Relaxed structures from a DFT study of Co substituting for Si at the coincidence interface of B20 CoSi(001) with O-terminated α-quartz SiO2(0001)

They can include metastable forms and reference structures, such as a clean host or a free molecule. Learned potentials proposed many of the starting structures, and made any amorphous part.

A periodic cell (Co82O84Si115, net moment 13.5 μB), relaxed in r2SCAN with the first 53 atoms held:
281
Lattice="8.7644 0 0 -4.3822 17.5288 0 0.4487 0.4788 22.386" pbc="T T T"
Si 4.961 2.106 0.055
Si 5.24 7.024 0.192
Co 1.742 8.999 0.379
Si 0.798 11.449 0.407
Si 0.875 2.585 0.453
Si -3.545 15.672 0.505
Si 0.904 15.664 0.513
Co 1.72 0.313 0.612
Co 6.08 4.742 0.554
Co 1.71 4.808 0.555
Si 0.775 6.864 0.585
Co 6.117 9.206 0.722
Co 1.696 13.531 0.729
Co 6.09 0.322 0.773
Co -2.66 13.545 0.801
Si -0.496 4.602 1.247
Si 8.269 0.207 1.279
Si -0.508 8.976 1.32
Si 3.877 13.313 1.329
Si 3.868 0.141 1.441
Co 3.057 2.437 1.383
Si 3.843 4.599 1.356
Co -1.408 6.84 1.446
Co 3.075 6.915 1.446
Si 3.875 9.056 1.356
Co -1.292 11.284 1.366
Si -0.504 13.457 1.439
Co 7.423 2.461 1.516
Co 2.893 11.208 1.535
Co -1.381 15.606 1.588
Co 3.031 15.618 1.562
Si 5.923 9.866 20.24
Si 1.779 1.91 20.289
Si 1.935 6.838 20.293
Si 1.665 12.05 20.29
Si -2.712 14.77 20.303
Si 1.408 17.558 20.334
Si 5.902 5.007 20.362
O 5.599 11.293 20.96
O 2.257 5.487 21.055
O 2.32 0.68 21.152
O 5.605 1.396 21.216
O 0.958 2.953 21.24
O -2.026 13.551 21.185
O 5.63 6.295 21.336
O 5.339 15.816 21.296
O 1.158 16.252 21.252
O 1.503 8 21.426
O 6.083 8.739 21.401
O 1.635 10.843 21.438
O 1.351 13.187 21.415
O 6.093 3.86 21.544
Si -2.283 12.115 22.076
Co 0.817 1.556 2.7
Co 5.199 1.581 2.747
Si 1.703 3.796 2.694
Si 6.062 3.774 2.719
Co 0.821 5.934 2.724
Co 5.184 5.917 2.666
Si 1.689 8.173 2.713
Si 6.043 8.152 2.738
Co 0.776 10.279 2.659
Co 5.181 10.32 2.804
Si -2.737 12.504 2.772
Si 1.657 12.552 2.798
Co 0.792 14.709 2.848
Co 5.147 14.697 2.806
Si -2.725 16.94 2.784
Si 1.694 16.933 2.807
Si 3.049 1.587 3.547
Si -1.334 5.95 3.536
Si 3.058 5.965 3.544
Si -1.361 10.341 3.535
Si 7.454 1.587 3.581
Co -0.412 3.718 3.62
Co 3.928 3.703 3.622
Co -0.445 8.094 3.627
Co 3.954 8.087 3.643
Si 3.033 10.34 3.586
Si -1.358 14.723 3.64
Si 3.036 14.732 3.635
Co -0.453 12.459 3.675
Co 3.916 12.488 3.706
Co -0.431 16.869 3.706
Co 3.945 16.886 3.714
Co 1.746 0.295 4.933
Co 6.135 0.288 4.933
Si 5.266 2.421 4.948
Co 1.775 4.628 4.887
Co 6.146 4.619 4.887
Si 5.255 6.745 4.945
Si 0.881 6.775 4.943
Co 1.736 9.023 4.896
Co 6.093 9.011 4.9
Co -2.669 13.411 4.942
Si 0.879 2.414 4.957
Si 0.844 11.142 4.974
Si 5.239 11.164 4.995
Co 1.72 13.39 4.957
Si -3.546 15.554 5.029
Si 0.86 15.556 5.051
Si -0.488 4.601 5.745
Si 3.863 0.195 5.831
Co 3.021 2.439 5.836
Co 7.406 2.449 5.834
Si 3.907 4.579 5.761
Co -1.377 6.816 5.778
Co 3.014 6.815 5.816
Si -0.531 8.974 5.754
Si 3.858 8.956 5.784
Co -1.4 11.207 5.846
Si -0.513 13.347 5.816
Si 3.853 13.367 5.831
Si 8.217 0.224 5.913
Co 2.962 11.239 5.866
Co -1.396 15.617 5.853
Co 2.979 15.633 5.883
Co 5.203 1.5 7.041
Co 0.85 1.538 7.091
Si 1.728 3.753 7.14
Co 0.843 5.895 7.09
Co 5.213 5.871 7.088
Si 6.053 8.127 7.117
Co 0.815 10.232 7.071
Co 5.132 10.277 7.117
Si 1.7 8.123 7.16
Si -2.741 12.516 7.219
Co 0.797 14.686 7.171
Co 5.136 14.689 7.165
Si -2.694 16.91 7.223
Si 6.133 3.659 7.271
Si 1.634 12.478 7.36
Si 1.711 16.957 7.372
Si 7.463 5.985 7.936
Co -0.45 8.082 7.939
Si -1.401 14.639 7.856
Si 3.189 1.572 8.041
Co 3.968 3.702 7.977
Co -0.381 3.761 7.958
Si 3.059 5.94 7.952
Si 2.978 10.293 7.967
Si -1.246 10.392 8.036
Co -0.545 12.543 8.022
Co 3.882 12.491 8.025
Si 2.924 14.663 7.959
Co 7.396 1.433 8.057
Co 3.905 8.069 8.063
Co -0.455 16.809 8.146
Co 3.981 16.83 8.21
Co 1.762 0.409 9.232
Co 6.14 9.049 9.178
Co 1.725 4.622 9.29
Co 6.176 4.726 9.262
Si 5.315 6.815 9.346
Si 0.834 6.812 9.449
Co 1.761 8.91 9.395
Co -2.714 13.392 9.369
Si 0.697 2.371 9.486
Co 0.701 11.096 9.465
Si 5.244 11.112 9.458
Co 1.74 15.971 9.493
Co 5.398 0.955 9.593
Co 1.715 13.316 9.649
Si -2.77 15.733 9.623
Co 7.14 2.695 9.873
Si 4.045 4.718 9.948
Co -0.402 14.832 9.862
Co 3.95 14.886 9.889
Si -0.495 9.079 10.015
Co 2.965 11.061 10.026
Co -1.317 6.982 10.135
Co 3.059 2.447 10.223
Si -0.477 4.756 10.191
Co 2.983 6.683 10.239
Si 4.016 9.034 10.171
Si 3.124 17.64 10.208
Si -0.836 12.564 10.382
Si -0.815 17.428 10.47
Si 4.109 12.829 10.682
Si 5.686 2.188 11.446
Si 1.901 5.122 11.44
Si 1.636 10.008 11.45
Si 1.608 14.811 11.363
O 4.043 8.047 11.589
O 3.767 17.724 11.742
O 0.205 4.95 11.906
O 4.246 2.817 12.015
O 7.119 6.8 12.008
O -1.188 12.176 11.957
O -1.111 17.09 12.081
O 0.16 9.977 12.229
O 0.204 14.894 12.249
O 4.349 12.746 12.313
O 2.668 14.768 12.611
O 2.517 4.559 12.84
O 2.486 9.668 12.826
O 6.498 1.905 12.85
Si -0.691 5.987 12.951
Si 7.855 1.021 13.111
Si 3.627 8.566 13.097
Si -0.551 11.18 13.063
Si -0.464 16.063 13.161
Si 3.631 3.52 13.371
Si 3.686 13.768 13.37
O 0.345 1.944 13.581
O 0.463 6.842 13.691
O 4.869 9.246 13.828
O 0.512 12.033 13.924
O 7.353 4.996 14.001
O 3.031 7.364 13.996
O -1.592 10.447 14.027
O 4.811 14.701 14.008
O 0.614 16.903 14.001
O 4.781 4.296 14.148
O 2.903 2.374 14.223
O -1.457 15.325 14.179
O 3.144 17.546 14.331
O 2.954 12.893 14.501
Si 1.424 2.03 14.8
Si 1.637 7.054 14.775
Si 6.042 9.656 14.843
Si 6.142 4.577 14.977
Si -2.686 14.668 14.983
Si 1.601 12.26 15.092
Si 1.785 17.107 15.088
O 1.497 0.587 15.496
O -2.397 13.158 15.496
O 1.827 5.714 15.638
O 6.592 8.308 15.557
O 1.241 8.296 15.726
O 6.55 3.228 15.753
O 1.976 10.848 15.764
O 2.085 15.71 15.832
O 1.06 3.186 15.87
O 5.842 5.786 15.998
O 5.511 10.674 15.98
O 5.697 0.736 16.114
O 1.013 13.298 16.189
O -3.034 15.56 16.27
Si 1.484 9.596 16.646
Si 5.869 12.109 16.634
Si 1.407 4.548 16.675
Si 6.114 7.227 16.669
Si -3.043 17.099 16.738
Si 6.008 2.151 16.836
Si 1.464 14.681 16.913
O 4.724 7.721 17.328
O 4.508 12.617 17.333
O 0.093 9.998 17.362
O 4.666 2.728 17.51
O 0.064 4.96 17.47
O 0.154 15.362 17.55
O 4.304 17.328 17.479
O 2.658 4.395 17.68
O 2.619 9.29 17.742
O -1.7 11.934 17.718
O -1.741 17.293 17.671
O 7.269 7.075 17.791
O 7.164 1.944 17.938
O 2.605 14.358 18.014
Si 3.815 8.468 18.431
Si -0.635 10.952 18.439
Si 3.766 3.592 18.538
Si -0.54 6.003 18.549
Si -0.686 16.383 18.487
Si 8.145 0.84 18.601
Si 3.773 13.376 18.551
O 0.699 1.56 19.138
O 0.336 17.451 19.137
O 4.729 9.532 19.234
O 0.465 11.843 19.229
O 4.746 4.639 19.321
O 0.666 6.777 19.268
O 4.903 14.197 19.338
O 3.208 7.399 19.459
O -1.427 9.996 19.476
O 3.054 12.276 19.516
O -1.501 15.441 19.503
O 3.05 2.635 19.59
O 7.31 5.19 19.615
O 2.912 17.576 19.725

A periodic cell (Co82O84Si115, net moment 1 μB), relaxed in r2SCAN with the first 53 atoms held:
281
Lattice="8.7644 0 0 -4.3822 17.5288 0 0.4487 0.4788 22.386" pbc="T T T"
Si 4.961 2.106 0.055
Si 5.24 7.024 0.192
Co 1.742 8.999 0.379
Si 0.798 11.449 0.407
Si 0.875 2.585 0.453
Si -3.545 15.672 0.505
Si 0.904 15.664 0.513
Co 1.72 0.313 0.612
Co 6.08 4.742 0.554
Co 1.71 4.808 0.555
Si 0.775 6.864 0.585
Co 6.117 9.206 0.722
Co 1.696 13.531 0.729
Co 6.09 0.322 0.773
Co -2.66 13.545 0.801
Si -0.496 4.602 1.247
Si 8.269 0.207 1.279
Si -0.508 8.976 1.32
Si 3.877 13.313 1.329
Si 3.868 0.141 1.441
Co 3.057 2.437 1.383
Si 3.843 4.599 1.356
Co -1.408 6.84 1.446
Co 3.075 6.915 1.446
Si 3.875 9.056 1.356
Co -1.292 11.284 1.366
Si -0.504 13.457 1.439
Co 7.423 2.461 1.516
Co 2.893 11.208 1.535
Co -1.381 15.606 1.588
Co 3.031 15.618 1.562
Si 5.923 9.866 20.24
Si 1.779 1.91 20.289
Si 1.935 6.838 20.293
Si 1.665 12.05 20.29
Si -2.712 14.77 20.303
Si 1.408 17.558 20.334
Si 5.902 5.007 20.362
O 5.599 11.293 20.96
O 2.257 5.487 21.055
O 2.32 0.68 21.152
O 5.605 1.396 21.216
O 0.958 2.953 21.24
O -2.026 13.551 21.185
O 5.63 6.295 21.336
O 5.339 15.816 21.296
O 1.158 16.252 21.252
O 1.503 8 21.426
O 6.083 8.739 21.401
O 1.635 10.843 21.438
O 1.351 13.187 21.415
O 6.093 3.86 21.544
Si -2.283 12.115 22.076
Co 0.81 1.55 2.712
Co 5.187 1.59 2.741
Si 1.702 3.796 2.693
Si 6.041 3.772 2.7
Co 0.806 5.94 2.726
Co 5.177 5.913 2.702
Si 1.687 8.187 2.713
Si 6.035 8.155 2.747
Co 0.76 10.276 2.7
Co 5.192 10.33 2.793
Si -2.741 12.507 2.769
Si 1.662 12.556 2.803
Co 0.788 14.713 2.846
Co 5.15 14.7 2.797
Si -2.722 16.943 2.781
Si 1.683 16.943 2.82
Si -1.342 5.949 3.542
Si -1.36 10.353 3.542
Si 3.044 1.592 3.554
Si 7.425 1.585 3.585
Co -0.419 3.727 3.612
Co 3.931 3.717 3.628
Si 3.05 5.976 3.555
Co -0.451 8.098 3.65
Co 3.929 8.106 3.644
Si 3.033 10.339 3.587
Si -1.363 14.731 3.64
Si 3.038 14.73 3.622
Co -0.44 12.472 3.679
Co 3.905 12.477 3.687
Co -0.464 16.868 3.708
Co 3.947 16.887 3.691
Co 1.727 0.293 4.933
Co 6.109 4.633 4.878
Co 1.735 4.65 4.876
Si 5.234 6.769 4.94
Co 1.717 9.039 4.912
Co 6.113 9.019 4.909
Co -2.663 13.397 4.927
Co 6.104 0.272 4.955
Si 0.852 2.414 4.957
Si 5.229 2.393 4.969
Si 0.865 6.786 4.955
Si 0.847 11.157 4.995
Si 5.237 11.164 4.987
Co 1.719 13.432 4.974
Si -3.545 15.553 5.005
Si 0.844 15.575 5.053
Si -0.514 4.606 5.742
Si 3.845 0.215 5.846
Si 8.216 0.223 5.823
Co 2.98 2.428 5.842
Co 7.375 2.475 5.82
Si 3.859 4.581 5.759
Co -1.391 6.84 5.794
Co 2.993 6.835 5.835
Si -0.528 8.983 5.8
Si 3.85 8.97 5.783
Si -0.504 13.364 5.795
Si 3.86 13.359 5.822
Co -1.409 15.642 5.848
Co -1.384 11.202 5.857
Co 2.958 11.233 5.875
Co 2.961 15.61 5.883
Co 0.768 1.549 7.102
Co 5.137 1.518 7.108
Si 1.679 3.76 7.131
Co 0.796 5.911 7.098
Co 5.168 5.906 7.073
Si 6.058 8.141 7.136
Co 0.803 10.277 7.126
Co 5.15 10.27 7.11
Co 5.156 14.693 7.13
Si 6.049 3.72 7.198
Si 1.667 8.142 7.177
Si -2.731 12.505 7.172
Co 0.837 14.676 7.194
Si -2.738 16.916 7.241
Si 1.611 16.941 7.33
Si 1.681 12.509 7.418
Si -1.376 14.619 7.802
Si 7.34 1.554 7.952
Co 3.898 3.736 7.954
Co -0.426 3.757 7.951
Si 3.019 5.949 7.961
Si 7.442 6.006 7.955
Co -0.457 8.118 8.021
Si 3.009 10.316 7.974
Co -0.563 12.515 7.954
Co 3.956 12.46 8.009
Si 3.038 14.726 7.98
Co 3.867 16.956 8.029
Si 3.094 1.585 8.083
Co 3.896 8.064 8.05
Si -1.21 10.348 8.161
Co -0.55 16.766 8.293
Co 6.159 4.713 9.221
Co 6.067 9.008 9.19
Co 1.633 0.345 9.288
Co 1.67 4.655 9.281
Co -2.714 13.412 9.313
Si 5.259 6.789 9.359
Co 1.785 8.977 9.362
Si 0.726 2.424 9.54
Si 0.793 6.856 9.478
Si 5.254 11.103 9.464
Co 0.765 11.387 9.545
Co 1.843 16.041 9.508
Co 5.625 0.737 9.618
Co 2.131 13.474 9.594
Si -2.328 15.689 9.709
Co -0.219 14.349 9.768
Co 4.233 15.267 9.842
Co 7.2 2.653 9.868
Si 4.018 4.692 9.951
Co 3.014 11.135 10.036
Si 7.957 0.296 10.208
Co 2.999 2.569 10.165
Si -0.515 4.717 10.198
Co 2.949 6.698 10.243
Co -1.397 6.944 10.171
Si 3.993 9.049 10.175
Co -0.544 9.351 10.227
Si -1.207 12.225 10.398
Si -0.792 17.73 10.486
Si 4.15 13.026 10.56
Si 1.675 14.754 11.331
Si 5.753 2.113 11.427
Si 1.899 5.094 11.435
Si 1.609 10.03 11.4
O 3.997 8.062 11.596
O 3.928 17.691 11.835
O 0.207 4.961 11.924
O 4.293 2.701 12.025
O 7.165 6.874 12.036
O -1.407 12.057 12.038
O -1.075 17.123 12.023
O 0.084 9.954 12.124
O 0.179 14.87 12.056
O 4.396 12.902 12.19
O 2.616 14.787 12.665
O 6.538 1.836 12.847
O 2.539 4.485 12.802
O 2.419 9.682 12.804
Si -0.673 5.998 12.968
Si -0.454 16.018 13.041
Si 3.585 8.605 13.096
Si -0.607 11.107 13.073
Si 7.906 0.999 13.161
Si 3.664 3.453 13.341
Si 3.678 13.772 13.34
O 0.35 1.97 13.644
O 0.479 6.844 13.712
O 4.833 9.313 13.803
O 0.493 11.978 13.862
O 0.644 16.779 13.931
O 7.343 5.02 14.009
O 3.03 7.405 14.023
O -1.481 15.251 14.015
O 4.795 4.279 14.103
O -1.523 10.307 14.099
O 4.758 14.685 14.073
O 2.932 2.348 14.245
O 2.96 12.779 14.382
O 3.159 17.524 14.371
Si 1.454 2.026 14.835
Si 1.647 7.05 14.801
Si 6.014 9.607 14.855
Si -2.659 14.638 14.933
Si 6.135 4.544 14.966
Si 1.599 12.215 15.023
Si 1.769 17.067 15.054
O 1.505 0.576 15.517
O 6.504 8.223 15.53
O -2.38 13.121 15.451
O 1.856 5.699 15.638
O 6.543 3.179 15.712
O 1.953 10.814 15.728
O 1.224 8.265 15.77
O 2.086 15.7 15.841
O 1.099 3.174 15.911
O 5.617 0.708 16.041
O 5.812 5.709 16.035
O 5.524 10.647 15.991
O 1.039 13.283 16.108
O -2.906 15.542 16.234
Si 5.885 12.096 16.616
Si 1.437 4.547 16.691
Si 6.077 7.163 16.678
Si 1.48 9.586 16.653
Si -2.994 17.066 16.741
Si 5.998 2.096 16.791
Si 1.467 14.645 16.89
O 4.7 7.674 17.345
O 4.528 12.612 17.321
O 0.097 9.993 17.377
O 4.695 2.703 17.52
O 0.089 4.962 17.479
O 4.365 17.236 17.522
O 0.157 15.304 17.552
O 2.693 4.402 17.687
O 2.634 9.306 17.736
O -1.684 11.938 17.702
O -1.694 17.286 17.667
O 7.187 1.841 17.847
O 7.259 7.053 17.777
O 2.603 14.311 17.992
Si 3.814 8.466 18.433
Si -0.632 10.956 18.442
Si 3.787 3.575 18.536
Si -0.537 6 18.549
Si 3.784 13.356 18.546
Si -0.663 16.354 18.481
Si 8.168 0.789 18.588
O 0.697 1.556 19.134
O 0.36 17.425 19.122
O 4.742 9.528 19.22
O 0.467 11.852 19.227
O 4.754 4.631 19.32
O 0.662 6.785 19.27
O 4.902 14.19 19.337
O 3.204 7.41 19.47
O -1.426 10.007 19.481
O 3.06 12.261 19.517
O -1.499 15.436 19.503
O 3.054 2.626 19.584
O 7.313 5.188 19.615
O 2.917 17.575 19.732

A periodic cell (Co82O84Si115, net moment 19.9 μB), relaxed in r2SCAN with the first 53 atoms held:
281
Lattice="8.7644 0 0 -4.3822 17.5288 0 0.4487 0.4788 22.386" pbc="T T T"
Si 4.961 2.106 0.055
Si 5.24 7.024 0.192
Co 1.742 8.999 0.379
Si 0.798 11.449 0.407
Si 0.875 2.585 0.453
Si -3.545 15.672 0.505
Si 0.904 15.664 0.513
Co 1.72 0.313 0.612
Co 6.08 4.742 0.554
Co 1.71 4.808 0.555
Si 0.775 6.864 0.585
Co 6.117 9.206 0.722
Co 1.696 13.531 0.729
Co 6.09 0.322 0.773
Co -2.66 13.545 0.801
Si -0.496 4.602 1.247
Si 8.269 0.207 1.279
Si -0.508 8.976 1.32
Si 3.877 13.313 1.329
Si 3.868 0.141 1.441
Co 3.057 2.437 1.383
Si 3.843 4.599 1.356
Co -1.408 6.84 1.446
Co 3.075 6.915 1.446
Si 3.875 9.056 1.356
Co -1.292 11.284 1.366
Si -0.504 13.457 1.439
Co 7.423 2.461 1.516
Co 2.893 11.208 1.535
Co -1.381 15.606 1.588
Co 3.031 15.618 1.562
Si 5.923 9.866 20.24
Si 1.779 1.91 20.289
Si 1.935 6.838 20.293
Si 1.665 12.05 20.29
Si -2.712 14.77 20.303
Si 1.408 17.558 20.334
Si 5.902 5.007 20.362
O 5.599 11.293 20.96
O 2.257 5.487 21.055
O 2.32 0.68 21.152
O 5.605 1.396 21.216
O 0.958 2.953 21.24
O -2.026 13.551 21.185
O 5.63 6.295 21.336
O 5.339 15.816 21.296
O 1.158 16.252 21.252
O 1.503 8 21.426
O 6.083 8.739 21.401
O 1.635 10.843 21.438
O 1.351 13.187 21.415
O 6.093 3.86 21.544
Si -2.283 12.115 22.076
Co 0.811 1.544 2.713
Co 5.194 1.583 2.743
Si 1.705 3.797 2.693
Si 6.043 3.774 2.694
Co 0.812 5.931 2.725
Co 5.182 5.922 2.69
Si 1.688 8.176 2.706
Si 6.037 8.165 2.741
Co 0.766 10.285 2.675
Co 5.181 10.334 2.801
Si -2.736 12.508 2.774
Si 1.655 12.556 2.807
Co 5.149 14.693 2.807
Si -2.721 16.939 2.776
Si 1.683 16.939 2.814
Co 0.783 14.707 2.855
Si 3.059 1.6 3.546
Si -1.332 5.955 3.538
Si 3.055 5.973 3.55
Si -1.37 10.351 3.544
Si 7.431 1.594 3.583
Co -0.413 3.723 3.611
Co 3.939 3.718 3.623
Co -0.433 8.111 3.63
Co 3.94 8.109 3.643
Si 3.036 10.348 3.588
Si 3.037 14.729 3.621
Co -0.458 12.471 3.721
Co 3.919 12.491 3.719
Si -1.359 14.737 3.651
Co -0.457 16.868 3.714
Co 3.947 16.878 3.709
Co 1.757 0.301 4.907
Co 1.747 4.64 4.878
Co 6.117 4.637 4.859
Si 0.866 6.776 4.947
Si 5.241 6.765 4.941
Co 1.71 9.046 4.89
Co 6.098 9.021 4.91
Co 6.141 0.261 4.954
Si 0.87 2.422 4.954
Si 5.251 2.398 4.952
Si 0.834 11.167 5.009
Si 5.245 11.17 5.003
Co -2.654 13.424 4.965
Co 1.738 13.424 4.971
Si -3.526 15.557 5.025
Si 0.834 15.566 5.062
Si -0.505 4.603 5.74
Si 8.242 0.229 5.832
Co 3.015 2.426 5.841
Co 7.381 2.465 5.803
Si 3.875 4.584 5.755
Co -1.383 6.82 5.783
Co 2.995 6.835 5.813
Si -0.53 8.98 5.768
Si 3.855 8.969 5.786
Co -1.406 15.628 5.84
Si 3.871 0.186 5.863
Co -1.396 11.242 5.878
Co 2.944 11.222 5.858
Si -0.549 13.408 5.922
Si 3.868 13.351 5.852
Co 2.973 15.63 5.877
Co 0.801 1.544 7.076
Co 5.209 1.51 7.082
Si 1.697 3.75 7.132
Co 0.828 5.904 7.092
Co 5.185 5.892 7.077
Si 6.046 8.129 7.113
Co 0.809 10.252 7.111
Co 5.152 10.285 7.111
Si 6.088 3.732 7.184
Si 1.69 8.13 7.18
Co 0.875 14.647 7.163
Co 5.152 14.723 7.158
Si -2.684 16.964 7.16
Si -2.663 12.613 7.258
Si 1.663 16.952 7.338
Si 1.683 12.477 7.383
Co -0.42 3.77 7.949
Si 3.033 5.943 7.947
Si 7.459 5.981 7.94
Si 7.409 1.534 7.96
Si 3.159 1.585 8.048
Co 3.937 3.715 7.961
Co -0.452 8.092 7.966
Si 2.992 10.298 7.983
Si -1.285 10.369 8.007
Co 3.95 12.479 8.023
Si 3.012 14.69 7.962
Co 3.887 8.074 8.058
Co 3.92 16.913 8.065
Co -0.501 12.557 8.165
Co -0.512 16.826 8.252
Si -0.302 14.678 9.078
Co 1.699 0.436 9.243
Co 6.16 4.704 9.235
Co 6.113 8.997 9.184
Si -2.548 15.701 9.209
Co 1.709 4.62 9.292
Si 5.307 6.8 9.332
Co -2.608 13.471 9.338
Co 1.759 8.935 9.444
Si 5.192 11.087 9.403
Co 1.731 15.953 9.42
Si 0.687 2.428 9.529
Si 0.826 6.798 9.458
Co 0.842 11.214 9.504
Co 5.417 0.887 9.608
Co 2.034 13.392 9.571
Co 7.148 2.663 9.837
Si 4.031 4.714 9.931
Co 4.125 15.137 9.856
Co -1.325 6.941 10.138
Si -0.495 9.025 10.059
Co 3.027 11.093 10.059
Co 3.026 2.494 10.219
Si -0.503 4.705 10.195
Co 2.973 6.675 10.241
Si 4.011 8.997 10.176
Co -1.527 11.11 10.24
Si 3.172 17.621 10.175
Si -0.862 17.636 10.502
Si 4.208 12.974 10.574
Co -0.349 13.099 10.688
Si 1.648 14.763 11.274
Si 5.694 2.162 11.412
Si 1.884 5.109 11.442
Si 1.697 9.991 11.511
O 4.061 8.007 11.591
O 3.782 17.687 11.727
O 0.198 4.929 11.915
O 4.272 2.848 11.989
O 7.105 6.765 12.008
O -1.275 11.938 11.986
O -1.122 16.911 11.97
O 0.208 14.694 12.14
O 4.36 12.812 12.215
O 0.299 9.906 12.386
O 2.672 14.803 12.557
O 6.482 1.858 12.825
O 2.518 4.553 12.836
O 2.669 9.75 12.825
Si -0.698 5.965 12.957
Si -0.458 15.893 13.045
Si 7.844 0.985 13.091
Si 3.7 8.55 13.107
Si -0.524 11.094 13.134
Si 3.674 13.779 13.311
Si 3.632 3.504 13.353
O 0.326 1.914 13.571
O 0.462 6.824 13.683
O 4.99 9.149 13.822
O 0.481 12.078 13.928
O 0.625 16.741 13.882
O 7.34 4.99 14.02
O 3.023 7.385 13.996
O 4.782 14.693 14.008
O -1.45 15.168 14.069
O 2.893 2.335 14.169
O 4.764 4.278 14.161
O -1.464 10.332 14.18
O 3.118 17.507 14.304
O 2.943 12.873 14.418
Si 1.418 2.013 14.778
Si 1.63 7.058 14.771
Si 6.098 9.573 14.902
Si -2.683 14.604 14.936
Si 6.133 4.536 14.985
Si 1.741 17.05 15.014
Si 1.607 12.259 15.066
O 1.477 0.582 15.501
O -2.438 13.089 15.459
O 1.826 5.726 15.646
O 6.616 8.22 15.617
O 6.543 3.165 15.717
O 1.223 8.298 15.715
O 1.974 10.838 15.727
O 1.077 3.191 15.829
O 2.071 15.698 15.823
O 5.599 0.699 16
O 5.832 5.708 16.049
O 5.503 10.603 16.001
O 1.053 13.281 16.195
O -2.941 15.534 16.216
Si 1.49 9.597 16.629
Si 5.859 12.057 16.623
Si 1.427 4.536 16.662
Si 6.107 7.15 16.715
Si -3.001 17.061 16.721
Si 5.991 2.071 16.779
Si 1.484 14.667 16.917
O 4.507 12.578 17.334
O 4.719 7.671 17.35
O 0.114 9.996 17.373
O 4.697 2.676 17.522
O 0.093 4.92 17.491
O 4.37 17.224 17.524
O 2.698 4.364 17.639
O 0.178 15.326 17.579
O -1.692 17.279 17.634
O 2.642 9.286 17.709
O -1.695 11.916 17.697
O 7.181 1.808 17.829
O 7.257 7.013 17.838
O 2.639 14.358 18.006
Si 3.819 8.463 18.427
Si -0.629 10.949 18.438
Si 3.79 3.566 18.523
Si 3.787 13.358 18.548
Si -0.668 16.37 18.485
Si 8.17 0.776 18.587
Si -0.524 5.955 18.57
O 0.693 1.551 19.136
O 0.345 17.447 19.132
O 4.737 9.529 19.224
O 0.462 11.85 19.232
O 4.76 4.628 19.306
O 0.672 6.762 19.269
O 4.918 14.177 19.332
O 3.203 7.413 19.468
O -1.425 9.999 19.478
O 3.055 12.271 19.517
O -1.507 15.452 19.503
O 3.048 2.635 19.582
O 7.332 5.149 19.644
O 2.916 17.565 19.731
